Relaxed structures: amorphous SiO2/HfO2 with an oxide layer of 75% Be and 25% Zr

Each slab has the added oxide between SiO2 below and HfO2 above. Learned potentials melted, quenched and relaxed it. DFT then relaxed only its middle, for up to 12 steps.

A slab (Be6Hf24O106Si24Zr2), relaxed in r2SCAN:
162
Lattice="10.5 0 0 0 10.5 0 0 0 29" pbc="T T F"
O 4.485 0.013 5.259
O 4.401 7.62 5.321
O 4.502 2.638 5.805
O 2.312 8.982 5.899
Si 3.951 9.093 5.858
O 3.802 5.15 6.001
Si 5.057 1.201 6.256
O 6.688 1.162 6.421
O 2.048 3.235 6.633
Si 3.596 3.694 6.649
Si 4.222 6.594 6.602
O 0.42 6.954 7.036
Si 1.615 8.083 7.108
O 8.996 0.065 7.308
O 10.227 4.294 7.258
O 5.656 6.439 7.344
O 4.698 9.013 7.321
O 8.428 6.353 7.534
O 2.917 7.122 7.517
Si 7.608 0.792 7.737
Si 0.862 3.185 7.733
O 4.47 0.941 7.773
Si 9.959 5.845 7.775
O 0.477 1.61 7.916
O 0.916 9.347 7.909
Si 10.395 0.1 8.17
O 4.059 3.789 8.197
Si 6.963 6.134 8.237
O 6.933 4.547 8.527
Si 5.059 10.08 8.469
O 8.03 2.126 8.608
O 6.671 10.283 8.636
O 1.39 3.783 9.16
Si 7.114 3.202 9.396
O 10.228 5.811 9.37
Si 4.215 3.125 9.647
O 6.945 6.978 9.622
O 5.69 2.481 9.675
O 10.06 10.42 9.758
O 4.459 9.755 9.887
O 3.127 2.014 10.121
Si 0.977 5.062 10.051
O 2.174 6.15 10.254
O 1.094 8.505 10.737
O 7.748 3.474 10.845
O 4.159 4.247 10.833
O 9.042 8.149 10.762
Si 10.18 9.297 10.927
Si 7.518 7.58 11.034
Si 2.149 7.433 11.261
Si 4.111 9.556 11.445
O 0.562 4.579 11.549
Si 2.733 1.53 11.615
O 3.619 8.01 11.558
O 6.652 8.832 11.558
O 2.754 10.445 11.663
O 9.257 1.772 12.135
O 1.309 1.965 12.16
Si 7.906 2.606 12.218
O 7.377 6.391 12.201
Si 4.208 3.964 12.432
O 10.213 10.068 12.392
O 6.729 1.54 12.519
O 3.991 2.258 12.573
O 4.981 10.251 12.604
O 1.581 6.763 12.662
Si 1.37 5.131 12.814
Si 0.048 1.344 13.048
Be 5.255 1.27 13.104
O 2.803 4.467 13.1
O 5.486 4.521 13.134
Be 6.937 5.074 13.118
O 7.991 3.833 13.318
O 8.441 8.37 13.375
Hf 6.935 9.797 13.37
Be 7.699 7.108 13.608
Be 9.581 9.307 13.747
O 10.291 2.749 14.148
O 0.548 5.254 14.197
O 0.834 0.619 14.366
O 3.276 7.574 14.496
O 8.587 10.492 14.55
O 5.616 0.887 14.64
O 7.619 5.937 14.62
O 6.15 8.417 14.568
O 0.23 8.546 14.576
Zr 9.202 4.456 14.921
Hf 1.468 7.056 15.029
Hf 4.799 7.53 15.62
Zr 0.858 2.13 15.818
Be 8.492 0.518 16.008
O 5.305 5.634 16.039
Be 6.944 5.663 16.101
Si 5.692 1.252 16.183
Hf 0.441 9.76 16.173
O 10.136 6.222 16.338
O 7.749 4.268 16.408
O 5.103 2.732 16.512
O 10.262 3.685 16.53
O 2.497 5.739 16.48
O 9.872 1.032 16.563
O 1.77 8.31 16.629
O 1.971 0.596 16.719
O 7.148 0.778 16.814
O 2.421 3.195 17.021
O 9.362 9.023 17.121
O 4.779 0.359 17.252
Hf 4.276 4.398 17.32
O 7.16 6.875 17.32
Hf 0.975 4.936 17.484
O 4.439 8.005 17.542
Hf 9.098 7.224 17.812
Hf 3.138 1.46 18.09
Hf 7.89 3.802 18.334
Hf 2.478 7.752 18.482
O 6.031 4.818 18.555
O 0.744 6.619 18.661
O 3.7 5.78 18.832
Hf 6.148 0.163 18.885
Hf 5.633 6.883 18.884
O 6.617 2.206 18.998
O 9.335 2.609 18.962
O 8.987 5.383 18.97
O 4.045 3.113 19.197
O 1.224 9.112 19.157
O 1.331 4.145 19.27
O 1.728 1.315 19.483
O 6.642 8.773 19.456
O 4.245 0.508 19.676
O 9.272 7.915 19.848
O 3.696 8.016 20.147
Hf 0.259 2.673 20.268
Hf 3.008 4.421 20.5
Hf 10.472 6.194 20.635
Hf 5.687 2.702 20.747
O 6.33 6.515 20.75
Hf 10.462 9.563 20.716
O 6.557 0.632 20.881
O 2.012 6.002 21.026
Hf 2.916 0.911 21.261
O 10.105 4.336 21.307
Hf 7.778 7.954 21.343
O 10.064 1.168 21.404
O 2.163 2.839 21.433
O 4.797 4.463 21.535
O 7.585 3.042 21.599
O 1.63 9.966 21.565
O 0.543 7.877 21.813
Hf 2.635 8.035 21.816
O 8.841 6.376 22.049
O 8.72 9.633 21.96
O 4.632 1.653 22.085
Hf 8.353 1.292 22.519
O 3.752 9.767 22.517
Hf 5.671 10.218 22.498
Hf 5.439 6.176 22.558
Hf 8.478 4.419 22.734
O 6.237 8.247 22.669
O 3.685 6.907 23.061
O 6.823 5.177 23.532
O 9.076 2.763 23.638
O 6.911 0.6 23.689

A slab (Be6Hf24O106Si24Zr2), relaxed in r2SCAN:
162
Lattice="10.5 0 0 0 10.5 0 0 0 28" pbc="T T F"
O 0.985 2.749 5.323
O 1.237 5.369 5.45
O 4.037 5.784 5.521
O 2.121 0.061 5.697
O 10.129 0.573 5.698
O 2.299 7.861 5.675
O 9.185 4.072 5.906
Si 1.067 1.28 6.032
Si 0.334 4.105 6.02
O 6.572 4.59 6.009
Si 2.515 6.272 5.998
O 8.583 8.67 6.002
O 7.373 2.01 6.085
O 6.233 7.219 6.069
Si 5.492 5.781 6.335
Si 7.741 3.559 6.537
O 6.373 9.893 6.542
Si 1.964 9.177 6.572
Si 9.562 9.841 6.61
Si 7.108 8.425 6.701
Si 7.122 0.737 7.1
O 0.416 9.106 7.122
O 8.574 0.166 7.627
O 1.441 1.63 7.601
O 0.587 4.054 7.621
O 2.531 6.176 7.615
O 5.068 5.57 7.895
O 2.905 9.26 7.898
O 7.752 3.458 8.192
O 3.155 3.699 8.166
Si 1.657 3.068 8.337
O 7.347 8.009 8.261
O 6.284 1.317 8.357
Si 3.575 5.255 8.45
Si 6.788 2.619 9.231
Si 2.88 9.133 9.52
O 5.399 3.303 9.697
Si 7.87 8.02 9.752
O 1.413 3.045 9.941
O 4.296 8.356 9.889
O 9.42 8.396 9.882
O 1.575 8.271 10.024
O 3.639 5.337 10.054
O 7.486 6.562 10.374
O 2.983 10.469 10.391
O 6.887 9.098 10.469
O 7.668 2.373 10.575
Si 4.558 4.179 10.758
Si 0.202 8.359 10.893
Si 5.419 8.686 10.988
Si 1.859 2.983 11.502
O 3.543 3.237 11.64
O 5.672 4.954 11.608
Si 6.612 6.256 11.705
O 0.185 9.733 11.769
Be 3.473 10.362 11.815
O 10.466 7.112 11.894
O 1.498 1.516 12.045
O 5.572 7.449 11.996
O 4.996 9.918 11.99
Si 7.72 2.124 12.187
O 7.306 0.587 12.437
O 1.173 3.987 12.518
Si 1.06 0.146 12.757
O 9.214 2.296 12.837
O 7.657 6.089 12.909
O 2.591 9.995 13.036
O 6.812 3.172 13.053
Si 6.032 0.013 13.237
O 5.084 1.237 13.633
Hf 9.746 6.381 13.559
Be 7.235 4.662 13.689
Be 1.323 3.958 14.049
O 8.862 4.561 14.136
O 0.626 0.241 14.303
Si 9.298 3.014 14.301
Zr 4.83 3.036 14.373
O 5.823 4.897 14.428
O 1.022 5.641 14.373
O 6.4 9.505 14.386
O 2.938 4.19 14.728
O 3.684 6.74 14.753
O 9.937 7.804 14.814
O 0.303 2.991 14.964
Si 2.474 5.722 15.074
Be 5.05 5.966 15.132
Hf 2.468 10.359 15.158
O 3.268 1.724 15.257
O 8.254 2.449 15.385
O 4.14 9.383 15.645
Be 5.742 9.61 15.783
O 5.303 2.894 16.326
O 1.831 8.743 16.552
O 6.036 0.446 16.732
O 9.34 5.84 16.673
O 2.169 6.104 16.66
O 5.07 6.071 16.662
Zr 10.304 7.58 16.758
O 1.817 0.808 16.936
Hf 3.795 7.79 16.897
O 8.997 0.705 16.973
Hf 0.045 2.032 16.957
Hf 7.25 2.108 17.083
O 5.813 8.444 17.149
Hf 3.426 2.332 17.226
O 8.558 8.358 17.275
O 1.621 3.354 17.526
O 9.341 3.23 17.884
Be 7.161 7.948 17.972
O 6.985 3.952 18.069
O 3.865 3.942 18.422
Hf 8.817 5.071 18.353
Hf 5.457 5.178 18.378
Hf 2.08 5.101 18.459
O 0.171 8.892 18.545
O 3.65 9.097 18.493
Hf 1.803 10.003 18.486
Hf 8.906 9.995 18.532
Hf 5.517 10.101 18.492
O 3.82 1.138 18.783
O 0.252 6.052 18.832
O 7.175 6.46 18.782
O 0.258 1.02 18.895
O 7.193 1.155 18.913
O 3.658 6.458 18.86
O 7.155 9.083 19.109
O 1.955 5.22 20.549
O 5.464 5.225 20.545
O 1.957 10.468 20.547
O 5.466 10.471 20.545
O 8.967 10.471 20.541
O 8.962 5.224 20.551
O 1.96 2.492 20.747
O 5.463 2.496 20.737
O 8.961 2.498 20.739
O 1.97 7.745 20.744
O 5.469 7.748 20.735
O 8.972 7.746 20.744
Hf 0.209 1.378 21.03
Hf 3.712 1.38 21.032
Hf 7.214 1.38 21.026
Hf 0.219 6.628 21.037
Hf 3.719 6.631 21.031
Hf 7.218 6.631 21.031
Hf 1.961 3.963 22.132
Hf 5.464 3.965 22.126
Hf 8.961 3.964 22.132
Hf 1.97 9.214 22.133
Hf 5.471 9.213 22.127
Hf 8.972 9.216 22.128
O 0.213 0.003 22.502
O 3.715 0.005 22.5
O 7.223 0.005 22.496
O 0.213 5.253 22.509
O 3.711 5.255 22.498
O 7.21 5.257 22.504
O 0.207 2.812 22.559
O 3.715 2.815 22.557
O 7.21 2.814 22.555
O 0.223 8.061 22.564
O 3.725 8.063 22.559
O 7.218 8.064 22.557

A slab (Be6Hf24O106Si24Zr2), relaxed in r2SCAN:
162
Lattice="10.5 0 0 0 10.5 0 0 0 28" pbc="T T F"
O 3.092 10.142 5.249
O 5.09 1.649 5.266
O 2.459 2.173 5.282
O 7.808 2.2 5.531
O 2.63 7.328 5.556
Si 3.602 1.123 5.752
O 10.441 2.784 5.846
O 6.095 4.151 5.793
O 2.141 4.635 5.94
O 9.418 0.23 6.01
Si 6.279 2.517 5.983
O 0.182 6.115 6.002
Si 3.26 8.761 6.099
Si 1.507 3.139 6.179
Si 9.194 1.832 6.308
Si 1.749 6.162 6.332
O 4.846 8.746 6.323
O 8.343 5.433 6.439
O 9.32 8.074 6.566
O 6.265 6.781 6.739
Si 6.777 5.261 6.783
Si 9.443 6.507 6.938
O 7.219 9.412 6.861
Si 8.832 9.543 6.962
Si 6.088 8.315 7.229
O 3.617 1.126 7.383
O 6.202 2.205 7.582
O 2.619 8.9 7.577
O 1.699 2.822 7.774
O 8.988 1.961 7.933
O 1.749 6.509 7.939
O 6.53 4.688 8.283
Si 3.077 2.262 8.41
O 4.138 3.494 8.51
O 9.324 9.931 8.461
O 9.465 6.393 8.569
Si 5.746 3.326 8.66
Si 2.61 7.685 8.652
O 5.972 8.357 8.862
O 3.969 6.852 8.965
Si 9.065 0.891 9.13
O 7.56 0.752 9.729
O 2.785 1.65 9.924
Si 5.192 7.383 9.895
O 2.209 8.52 9.972
Si 9.738 5.902 10.087
O 9.958 1.631 10.201
O 5.968 2.808 10.169
O 9.571 4.348 10.346
O 6.082 6.266 10.623
Be 9.385 2.934 10.716
O 0.668 6.406 10.688
Si 6.905 1.681 10.847
O 8.649 6.778 10.916
O 4.556 8.222 11.197
Si 2.971 8.689 11.38
Si 2.536 1.239 11.476
O 8.023 2.612 11.678
Si 7.299 6.52 11.699
O 3.136 10.243 11.79
O 6.244 0.669 11.885
O 1.034 1.052 12.026
Si 1.224 6.354 12.216
O 9.217 10.175 12.282
O 2.297 7.62 12.379
O 6.913 7.943 12.406
O 3.103 2.417 12.504
O 1.852 4.917 12.49
O 7.404 5.353 12.792
Be 5.401 8.021 12.941
Si 0.011 0.317 13.013
Hf 7.379 9.915 12.966
Be 2.211 3.642 13.138
O 0.031 6.713 13.281
Hf 7.261 3.513 13.383
O 5.43 3.186 13.649
Be 4.196 2.36 13.653
O 5.424 9.456 13.684
O 4.866 6.859 13.776
O 0.666 9.595 13.884
O 10.075 1.466 14.08
O 7.485 0.999 14.213
Zr 10.2 8.088 14.64
O 1.968 3.514 14.717
O 8.381 8.97 14.82
O 3.801 1.536 14.936
Si 8.756 1.639 15.007
O 8.369 3.203 15.016
O 2.227 6.187 15.165
O 3.163 9.018 15.312
Hf 4.75 10.27 15.312
Zr 3.986 7.092 15.402
Si 1.514 4.834 15.631
O 0.002 5.038 16.141
O 5.656 8.562 16.311
O 8.931 0.848 16.421
O 6.243 0.576 16.536
Hf 2.642 2.259 16.532
O 1.189 0.837 16.646
O 0.456 8.204 16.551
Hf 7.727 9.524 16.747
O 2.131 4.206 17.036
O 4.706 5.963 17.005
Hf 2.109 9.412 17.081
O 7.209 4.546 17.213
O 3.655 0.371 17.3
O 8.058 7.572 17.255
O 4.318 2.816 17.632
Be 7.79 6.016 17.753
Be 7.863 3.293 17.856
O 3.415 8.136 17.865
O 9.292 2.869 18.095
Hf 5.439 4.477 18.104
Hf 10.274 1.005 18.156
Hf 5.329 1.056 18.227
Hf 0.244 4.466 18.164
Hf 5.299 7.838 18.189
Hf 9.973 7.672 18.332
O 9.107 9.692 18.253
O 9.152 5.809 18.461
O 1.236 2.539 18.672
O 6.639 2.623 18.686
O 1.075 6.277 18.731
O 6.263 9.648 18.676
O 6.446 6.226 18.808
O 1.112 9.72 18.76
O 5.231 0.919 20.362
O 10.482 0.924 20.35
O 5.227 4.414 20.364
O 10.477 4.42 20.351
O 5.229 7.91 20.363
O 10.479 7.922 20.352
O 2.511 0.919 20.546
O 2.507 4.423 20.548
O 2.509 7.922 20.548
O 7.76 0.917 20.556
O 7.754 4.414 20.564
O 7.757 7.916 20.559
Hf 1.394 2.67 20.829
Hf 1.393 6.171 20.832
Hf 6.643 6.165 20.85
Hf 1.394 9.671 20.832
Hf 6.646 9.666 20.846
Hf 6.643 2.664 20.85
Hf 3.977 0.917 21.943
Hf 9.235 0.918 21.941
Hf 3.976 4.418 21.944
Hf 9.235 4.415 21.942
Hf 3.976 7.918 21.944
Hf 9.233 7.917 21.942
O 0.03 2.671 22.308
O 5.273 2.665 22.323
O 0.029 6.169 22.309
O 5.274 6.163 22.323
O 0.028 9.673 22.307
O 5.272 9.667 22.313
O 2.83 2.67 22.359
O 8.087 2.664 22.376
O 2.83 6.172 22.363
O 8.088 6.169 22.372
O 2.829 9.669 22.366
O 8.087 9.669 22.372

A slab (Be6Hf24O106Si24Zr2), relaxed in r2SCAN:
162
Lattice="10.5 0 0 0 10.5 0 0 0 28" pbc="T T F"
O 4.387 8.602 5.211
O 2.157 7.042 5.351
O 7.006 9.18 5.376
O 1.742 9.541 5.429
O 4.971 0.527 5.621
O 9.665 8.575 5.639
Si 2.89 8.423 5.787
Si 5.517 9.542 5.928
O 10.315 5.756 6.031
O 5.868 2.868 6.066
O 2.182 4.626 6.091
O 7.888 6.806 6.135
O 10.125 0.453 6.159
O 8.047 4.34 6.236
Si 8.16 8.385 6.21
Si 0.329 9.527 6.249
Si 1.388 6 6.329
O 3.144 2.26 6.374
Si 4.702 1.822 6.532
O 0.4 2.81 6.55
Si 8.85 5.644 6.7
Si 1.938 3.24 6.854
Si 7.188 3.207 6.957
Si 9.874 1.693 7.131
O 8.286 2.009 7.113
O 3.113 8.473 7.404
O 5.635 9.435 7.541
O 8.072 8.752 7.804
O 0.643 9.047 7.787
O 1.496 6.551 7.86
O 4.987 1.571 8.125
O 8.966 5.626 8.323
Si 1.843 8.073 8.328
O 1.97 3.516 8.439
O 6.578 3.609 8.427
O 10.328 1.296 8.615
Si 6.776 9.222 8.668
Si 5.514 2.672 9.213
O 6.899 7.563 9.387
Si 8.165 6.506 9.534
O 4.153 3.236 9.876
Si 2.53 3.279 9.932
O 2.041 8.313 9.874
O 9.818 3.36 10.032
O 6.677 10.136 9.952
Si 0.052 1.902 10.106
O 9.439 7.257 10.278
O 1.673 1.953 10.376
O 6.429 2.112 10.401
O 7.782 5.209 10.498
Si 8.919 4.201 11.1
Si 6.368 0.695 11.162
O 2.246 4.315 11.151
O 9.895 1.111 11.362
Si 2.333 8.014 11.422
O 3.769 7.378 11.644
Si 10.01 6.798 11.727
O 4.913 0.562 11.818
O 9.928 5.191 11.88
O 1.098 7.075 12.001
O 8.364 3.123 12.17
O 7.518 0.627 12.288
O 2.23 9.364 12.323
Be 4.025 1.53 12.441
Si 8.821 1.589 12.509
Be 4.823 7.778 12.629
Si 2.266 3.878 12.735
O 9.077 7.415 12.87
O 3.311 2.659 12.995
O 5.861 6.733 13.084
O 0.832 3.459 13.299
O 2.773 5.203 13.612
O 4.463 9.005 13.693
Si 2.773 9.152 13.857
O 9.323 1.602 14.05
Be 1.734 6.408 14.032
Zr 7.66 6.873 14.107
O 5.794 4.157 14.349
O 2.425 7.688 14.434
Hf 4.642 5.614 14.522
O 8.323 4.863 14.624
O 7.557 8.849 14.595
O 2.239 10.433 14.653
Hf 10.191 3.891 14.872
O 0.503 5.917 14.878
Be 7.07 4.122 15.186
Zr 5.723 9.53 15.298
O 6.874 0.848 15.391
O 5.775 7.088 15.486
O 4.519 0.792 15.599
Hf 2.588 1.427 15.948
Hf 8.77 0.979 16.007
O 1.18 2.889 16.026
O 8.895 7.143 15.96
Be 8.33 8.619 16.066
O 9.214 2.859 16.316
Si 10.335 6.475 16.315
O 9.518 9.653 16.44
O 4.293 5.339 16.506
O 6.786 3.646 16.653
O 4.216 8.88 16.767
Hf 5.706 1.907 16.853
O 3.816 2.777 16.973
O 10.226 5.019 17.015
O 6.932 8.88 16.951
O 0.709 7.498 17.23
Hf 5.101 7.108 17.394
O 2.198 0.332 17.538
O 7.558 1.133 17.744
Hf 0.034 3.132 17.948
O 10.258 1.119 17.955
Be 1.96 7.342 18.147
O 6.681 6.235 18.183
Hf 0.117 9.699 18.215
Hf 3.565 4.364 18.285
O 3.177 6.433 18.31
O 5.207 0.644 18.403
Hf 7.158 4.425 18.507
Hf 3.689 9.861 18.489
Hf 7.045 9.939 18.618
O 1.856 3.501 18.868
O 8.878 3.514 19.021
O 5.378 3.577 18.954
O 5.335 8.594 19.045
O 1.92 8.689 18.981
O 8.889 9.033 18.997
O 0.132 4.694 20.663
O 3.632 4.695 20.664
O 7.134 4.692 20.663
O 0.14 9.945 20.659
O 3.639 9.94 20.659
O 7.133 9.944 20.662
O 3.635 2.167 20.85
O 0.132 2.169 20.857
O 7.13 2.166 20.855
O 0.129 7.418 20.858
O 3.633 7.415 20.86
O 7.137 7.414 20.852
Hf 1.883 3.284 21.143
Hf 5.382 3.286 21.145
Hf 8.881 3.284 21.145
Hf 1.882 8.531 21.142
Hf 5.386 8.532 21.144
Hf 8.882 8.534 21.142
Hf 0.134 0.696 22.243
Hf 3.635 0.696 22.241
Hf 7.132 0.698 22.245
Hf 0.128 5.946 22.248
Hf 3.63 5.946 22.25
Hf 7.133 5.948 22.247
O 1.88 4.65 22.619
O 5.38 4.654 22.62
O 8.88 4.654 22.618
O 1.887 9.9 22.614
O 5.386 9.903 22.616
O 8.887 9.907 22.611
O 1.887 1.842 22.666
O 5.38 1.847 22.673
O 8.881 1.847 22.672
O 1.877 7.093 22.672
O 5.385 7.095 22.671
O 8.879 7.098 22.678

A slab (Be6Hf24O106Si24Zr2), relaxed in r2SCAN:
162
Lattice="10.5 0 0 0 10.5 0 0 0 28" pbc="T T F"
O 2.104 0.169 5.332
O 1.002 2.716 5.269
O 2.278 7.878 5.291
O 9.487 4.816 5.387
O 1.642 5.239 5.398
O 3.65 2.209 5.535
O 10.461 9.365 5.594
Si 0.465 4.179 5.812
Si 2.14 1.703 5.884
Si 1.547 9.244 5.873
O 7.857 9.764 5.94
O 6.905 5.936 6.035
O 4.192 6.049 5.976
Si 2.596 6.413 5.996
O 9.032 7.354 5.977
O 5.622 3.816 6.133
Si 8.516 5.862 6.248
O 6.033 1.217 6.306
Si 9.152 8.893 6.406
Si 4.952 2.414 6.482
Si 5.515 5.344 6.649
Si 6.982 0.121 7.008
O 0.287 3.91 7.402
O 2.01 1.713 7.52
O 1.738 9.137 7.477
O 2.138 6.531 7.551
O 8.753 5.523 7.812
O 6.092 9.52 7.838
O 8.085 0.843 7.992
O 4.447 2.524 8.033
O 9.304 9.105 8.041
O 5.449 5.414 8.285
O 3.814 0.083 8.4
Si 2.284 7.912 8.373
Si 9.769 4.477 8.502
Si 3.244 1.565 8.562
O 3.886 8.082 8.622
Si 4.805 9.402 8.809
Si 8.961 10.365 8.971
O 8.996 3.377 9.449
O 0.123 5.24 9.656
O 1.406 7.904 9.695
O 10.295 0.396 9.784
Si 5.512 5.14 9.88
O 2.784 2.11 9.987
O 7.02 4.747 10.234
O 7.963 9.962 10.189
O 5.263 9.543 10.337
O 4.687 3.851 10.387
Si 7.959 3.531 10.735
O 4.971 6.44 10.684
O 7.358 1.989 10.801
Si 3.268 3.365 10.923
O 2.317 4.654 10.867
Si 0.749 5.028 11.138
Si 1.368 7.824 11.298
Si 0.157 0.141 11.355
Si 7.705 0.538 11.364
O 0.635 6.509 11.828
O 2.896 7.779 11.796
O 0.492 9.113 11.762
Si 5.206 9.7 11.939
O 1.363 0.992 11.961
Si 4.292 6.981 12.056
O 9.203 0.499 12.17
O 0.174 4.004 12.187
O 3.893 0.058 12.284
O 8.242 3.871 12.281
O 6.567 0.014 12.379
O 3.353 2.67 12.383
O 5.231 8.229 12.615
Si 2.815 1.173 12.723
O 4.195 5.83 13.17
Zr 9.476 3.969 13.877
O 8.346 8.736 14.031
O 2.583 1.063 14.297
O 9.991 2.014 14.305
Hf 9.174 0.019 14.365
Be 5.099 6.096 14.405
O 1.298 3.844 14.582
O 6.595 5.84 14.612
O 7.678 3.283 14.975
O 9.437 5.823 15.105
Hf 7.973 7.226 15.171
Hf 1.229 1.974 15.344
Hf 2.983 4.69 15.345
O 0.301 10.111 15.316
O 4.861 3.861 15.433
Be 6.526 4.354 15.388
O 4.142 6.479 15.562
Be 7.406 1.98 15.738
O 8.241 0.641 15.93
O 2.674 2.995 16.654
O 1.746 5.5 16.674
O 6.577 7.778 16.69
O 9.159 8.029 16.732
O 6.285 1.745 16.79
O 6.644 4.564 17.05
O 0.558 1.367 17.211
Hf 10.434 6.304 17.207
Hf 10.425 9.717 17.291
Hf 4.925 3.134 17.431
O 9.855 4.264 17.409
Hf 4.837 6.915 17.423
O 1.077 8.088 17.465
O 3.908 0.568 17.754
O 4.078 5.114 17.873
Be 10.225 2.794 17.97
O 3.73 8.443 18.127
Be 4.592 9.793 18.197
Hf 7.362 1.018 18.391
Hf 7.667 8.03 18.444
Hf 2.321 1.369 18.532
O 8.799 2.384 18.452
Zr 7.982 4.362 18.481
Hf 2.232 4.545 18.52
O 8.746 6.316 18.518
O 8.729 9.896 18.464
Be 2.151 8.546 18.581
O 6.073 9.812 18.819
O 1.338 9.981 18.892
O 3.553 2.921 18.999
O 6.316 2.853 19.004
O 0.937 2.977 19
O 0.961 6.069 19.007
O 6.141 6.659 18.971
O 2.189 1.137 20.61
O 7.436 1.132 20.598
O 2.192 4.634 20.616
O 7.439 4.639 20.6
O 2.189 8.129 20.609
O 7.437 8.131 20.604
O 4.909 1.125 20.798
O 10.164 1.135 20.799
O 4.914 4.628 20.806
O 10.165 4.631 20.803
O 4.913 8.126 20.804
O 10.164 8.133 20.797
Hf 0.782 2.883 21.098
Hf 6.025 2.877 21.081
Hf 0.783 6.382 21.094
Hf 6.031 6.378 21.092
Hf 0.78 9.882 21.089
Hf 6.027 9.878 21.087
Hf 3.445 1.124 22.194
Hf 8.692 1.132 22.183
Hf 3.448 4.625 22.199
Hf 8.692 4.631 22.186
Hf 3.445 8.124 22.195
Hf 8.695 8.132 22.186
O 7.4 2.884 22.549
O 2.153 2.877 22.573
O 4.596 2.872 22.617
O 9.84 2.881 22.619
O 2.153 6.384 22.571
O 4.596 6.374 22.622
O 7.402 6.383 22.565
O 9.842 6.384 22.613
O 2.153 9.881 22.561
O 4.596 9.874 22.619
O 7.401 9.888 22.555
O 9.842 9.882 22.612

A slab (Be6Hf24O106Si24Zr2), relaxed in r2SCAN:
162
Lattice="10.5 0 0 0 10.5 0 0 0 28" pbc="T T F"
O 3.56 4.599 5.198
O 1.228 3.155 5.401
O 5.62 2.829 5.524
O 6.222 5.467 5.452
O 1.014 5.761 5.551
O 0.452 0.403 5.795
Si 5.069 4.354 5.844
Si 2.032 4.522 5.85
O 6.392 0.08 5.909
O 8.871 6.285 5.866
O 6.923 8.059 5.973
O 0.21 8.219 6.056
Si 7.275 6.494 6.207
Si 0.953 1.858 6.362
Si 10.4 6.647 6.352
Si 6.131 1.59 6.476
Si 10.399 9.663 6.728
Si 7.186 9.444 6.788
O 8.786 9.761 6.899
O 2.431 1.623 6.971
O 7.603 1.926 7.035
O 10.278 2.245 7.416
O 4.848 4.446 7.451
O 2.263 4.556 7.462
O 5.017 1.381 7.63
O 8.531 4.134 7.791
O 7.056 6.276 7.799
Si 8.781 2.547 7.923
O 0.083 6.417 7.962
Si 3.51 1.493 8.164
O 0.661 9.747 8.174
O 6.623 9.384 8.323
Si 3.548 4.322 8.42
Si 7.683 5.137 8.729
O 3.064 0.186 8.973
O 3.448 2.837 9.068
O 8.666 1.838 9.398
Si 1.651 10.014 9.411
O 6.603 4.299 9.54
Si 10.08 6.678 9.457
O 9.538 8.201 9.706
O 4.099 5.079 9.79
O 8.754 5.762 9.764
Si 6.044 9.552 9.83
O 2.066 8.557 9.977
O 6.481 0.551 10.348
O 4.596 9.016 10.283
O 0.593 6.263 10.612
O 6.941 8.464 10.586
O 1.15 0.442 10.658
Si 8.008 1.11 10.699
Si 5.456 4.623 10.658
Si 8.493 8.614 10.866
Si 3.262 8.527 11.077
O 8.772 10.2 11.169
O 6.011 5.969 11.459
O 5.476 3.381 11.657
O 3.268 7.029 11.688
O 7.963 2.204 11.911
O 8.494 7.336 11.942
Si 1.725 0.366 12.2
O 2.903 9.697 12.181
O 10.337 3.835 12.255
Zr 10.191 5.71 12.292
Si 7.264 6.252 12.435
Be 6.481 2.574 12.452
O 8.18 4.949 12.65
O 2.347 1.778 12.758
Be 8.944 3.405 12.801
O 3.208 4.401 12.756
Si 3.005 6.018 12.939
O 0.504 10.365 13.139
O 1.431 5.997 13.419
Si 2.695 3.113 13.649
O 6.747 6.788 13.849
O 6.415 2.085 13.919
O 9.868 7.296 14.015
O 3.832 6.676 14.134
O 8.972 3.171 14.435
Hf 10.161 9.239 14.513
O 3.867 2.714 14.807
O 1.632 3.473 14.831
O 1.635 8.35 14.767
O 8.227 10.095 14.908
Be 5.329 2.298 14.958
Hf 0.747 6.534 15.312
Si 6.336 7.122 15.345
Hf 7.926 1.747 15.385
O 5.613 8.596 15.419
Hf 3.484 8.108 15.479
Be 9.281 4.023 15.745
O 3.182 10.186 15.663
Be 1.834 0.487 15.81
O 0.363 0.1 15.925
Be 2.624 2.962 15.969
O 5.399 6.048 16.082
O 9.78 5.437 16.21
O 6.085 2.071 16.314
O 7.601 7.434 16.332
O 10.355 8.088 16.539
O 2.394 6.572 16.615
O 2.236 1.567 16.841
O 8.656 3.135 16.849
Hf 7.207 9.494 16.76
O 8.477 0.551 17.091
O 2.831 3.848 17.298
Zr 4.26 5.24 17.492
O 3.851 8.379 17.527
Hf 3.564 10.331 17.624
Hf 9.114 6.844 17.749
O 5.628 10.433 17.692
Hf 10.174 10.101 17.768
O 5.502 3.973 18.223
O 8.552 8.818 18.194
O 1.69 9.483 18.244
Hf 5.728 2.051 18.382
Hf 2.128 7.531 18.527
Hf 1.78 2.613 18.616
O 0.263 3.808 18.719
O 8.064 5.424 18.672
Hf 8.819 3.551 18.811
O 0.342 6.7 18.911
O 0.367 1.127 18.965
O 3.782 1.4 18.998
O 7.503 1.891 19.093
O 3.663 6.266 19.069
O 2.133 2.491 20.699
O 5.636 2.495 20.696
O 9.127 2.498 20.7
O 2.149 7.74 20.692
O 5.643 7.744 20.692
O 9.135 7.745 20.699
O 2.142 5.213 20.892
O 5.642 5.215 20.894
O 9.141 5.219 20.902
O 2.138 10.465 20.888
O 5.642 10.468 20.887
O 9.14 10.467 20.89
Hf 0.389 1.081 21.181
Hf 3.89 1.082 21.177
Hf 7.39 1.087 21.179
Hf 0.394 6.328 21.182
Hf 3.893 6.331 21.178
Hf 7.39 6.335 21.184
Hf 2.139 3.745 22.284
Hf 5.638 3.745 22.284
Hf 9.137 3.746 22.289
Hf 2.144 8.993 22.277
Hf 5.643 8.996 22.276
Hf 9.141 8.998 22.282
O 0.399 7.699 22.648
O 3.897 7.702 22.65
O 0.383 2.449 22.655
O 3.888 2.451 22.651
O 7.383 2.453 22.657
O 0.393 4.891 22.714
O 3.888 4.894 22.71
O 7.388 4.896 22.714
O 7.387 7.704 22.656
O 0.391 10.14 22.707
O 3.891 10.144 22.702
O 7.393 10.147 22.704
